Relaxed crystal structures

Sr2HfO4 (Pbam), relaxed in r2SCAN:
{"group": "Pbam", "cell": {"a": 6.047, "b": 10.249, "c": 3.352}, "sites": [["Sr", "4g", 0.0665, 0.3204, 0], ["Hf", "2b", 0, 0, 0.5], ["O", "4g", 0.2129, 0.0461, 0], ["O", "4h", 0.1314, 0.8149, 0.5]]}

Yb2HfO4 (Pbam), relaxed in r2SCAN:
{"group": "Pbam", "cell": {"a": 5.712, "b": 9.75, "c": 3.293}, "sites": [["Yb", "4g", 0.0658, 0.3245, 0], ["Hf", "2b", 0, 0, 0.5], ["O", "4g", 0.2269, 0.0456, 0], ["O", "4h", 0.1357, 0.8026, 0.5]]}

La2HfO2N2 (Pbam), relaxed in r2SCAN:
{"group": "Pbam", "cell": {"a": 5.983, "b": 10.239, "c": 3.457}, "sites": [["La", "4g", 0.0655, 0.3292, 0], ["Hf", "2b", 0, 0, 0.5], ["N", "4g", 0.2321, 0.041, 0], ["O", "4h", 0.1323, 0.8076, 0.5]]}

Y2HfO2N2 (Pbam), relaxed in r2SCAN:
{"group": "Pbam", "cell": {"a": 5.721, "b": 9.624, "c": 3.351}, "sites": [["Y", "4g", 0.0693, 0.3282, 0], ["Hf", "2b", 0, 0, 0.5], ["O", "4h", 0.1399, 0.7958, 0.5], ["N", "4g", 0.2398, 0.0429, 0]]}

Ho2HfO2N2 (Pbam), relaxed in r2SCAN:
{"group": "Pbam", "cell": {"a": 5.683, "b": 9.559, "c": 3.337}, "sites": [["Ho", "4g", 0.0696, 0.3278, 0], ["Hf", "2b", 0, 0, 0.5], ["N", "4g", 0.2412, 0.0425, 0], ["O", "4h", 0.1405, 0.7943, 0.5]]}

Na2MgF4 (Pbam), relaxed in r2SCAN:
{"group": "Pbam", "cell": {"a": 5.513, "b": 9.56, "c": 3.104}, "sites": [["Na", "4g", 0.0663, 0.319, 0], ["Mg", "2b", 0, 0, 0.5], ["F", "4g", 0.225, 0.0452, 0], ["F", "4h", 0.1338, 0.8112, 0.5]]}

Na2ZnF4 (Pbam), relaxed in r2SCAN:
{"group": "Pbam", "cell": {"a": 5.569, "b": 9.468, "c": 3.167}, "sites": [["Na", "4g", 0.0726, 0.3184, 0], ["Zn", "2b", 0, 0, 0.5], ["F", "4g", 0.231, 0.0463, 0], ["F", "4h", 0.1329, 0.807, 0.5]]}

Na2NiF4 (Pbam), relaxed in r2SCAN:
{"group": "Pbam", "cell": {"a": 5.544, "b": 9.487, "c": 3.118}, "sites": [["Na", "4g", 0.0714, 0.3183, 0], ["Ni", "2b", 0, 0, 0.5], ["F", "4g", 0.2271, 0.0456, 0], ["F", "4h", 0.133, 0.8078, 0.5]]}

Na2CoF4 (Pbam), relaxed in r2SCAN:
{"group": "Pbam", "cell": {"a": 5.556, "b": 9.453, "c": 3.187}, "sites": [["Na", "4g", 0.0707, 0.3189, 0], ["Co", "2b", 0, 0, 0.5], ["F", "4g", 0.2292, 0.0443, 0], ["F", "4h", 0.1359, 0.8054, 0.5]]}

Sr2CeO4 (Pbca), relaxed in r2SCAN:
{"group": "Pbca", "cell": {"a": 6.134, "b": 6.262, "c": 12.55}, "sites": [["Sr", "8c", 0.009, 0.0555, 0.3453], ["Ce", "4a", 0, 0, 0], ["O", "8c", 0.198, 0.3018, 0.0375], ["O", "8c", 0.8962, 0.9511, 0.1674]]}

Sr2CeO4 (Pnma), relaxed in r2SCAN:
{"group": "Pnma", "cell": {"a": 10.349, "b": 3.567, "c": 12.225}, "sites": [["Sr", "4c", 0.7508, 0.25, 0.642], ["Sr", "4c", 0.4243, 0.25, 0.1104], ["Ce", "4c", 0.4185, 0.25, 0.6156], ["O", "4c", 0.1964, 0.25, 0.1829], ["O", "4c", 0.1487, 0.25, 0.4729], ["O", "4c", 0.5264, 0.25, 0.7585], ["O", "4c", 0.4377, 0.25, 0.4301]]}
